Relaxed structures from a DFT study of the aqueous cleavage of the Si-Si bond of SiH3-SiH3 (a cluster model of silicon) by HCl; 3 further explicit waters, its parts already together

They can include metastable forms and fragments. Learned potentials proposed many of the starting structures.

The reactants' complex (1 Cl, 13 H, 3 O and 2 Si atoms, singlet), relaxed in B3LYP-D4 in a continuum of water:
19
pbc="F F F"
Si -0.912 -0.513 1.805
Si -2.734 -0.855 0.357
Cl 0.302 -1.814 -1.39
O 2.682 -0.51 0.062
O 1.959 1.832 -0.472
O 0.009 1.198 -1.91
H -1.416 -0.053 3.131
H -0.001 0.539 1.292
H -0.141 -1.761 2.032
H -2.878 -2.283 -0.021
H -3.993 -0.446 1.042
H -2.615 -0.031 -0.873
H 0.015 0.208 -1.795
H 3.511 -0.759 -0.379
H 1.967 -1.032 -0.396
H 2.326 0.878 -0.209
H 1.663 2.27 0.346
H 1.104 1.642 -1.064
H -0.847 1.49 -1.557

The products' complex (1 Cl, 13 H, 3 O and 2 Si atoms, singlet), relaxed in B3LYP-D4 in a continuum of water:
19
pbc="F F F"
Si -0.879 -0.252 -1.177
Si 1.929 -2.894 0.443
Cl -1.225 -2.372 -2.067
O -2.629 2.711 0.708
O 1.562 1.64 1.131
O -0.551 1.557 -0.488
H -1.161 -0.743 0.184
H 0.505 -0.235 -1.676
H -1.98 0.315 -1.974
H 3.09 -3.325 1.263
H 1.602 -1.485 0.769
H 2.278 -3.004 -0.994
H -3.349 2.079 0.864
H -3.025 3.401 0.151
H 0.237 1.625 0.127
H 1.817 0.723 1.326
H 2.341 2.022 0.695
H -1.328 1.997 -0.034
H 0.766 -3.76 0.749
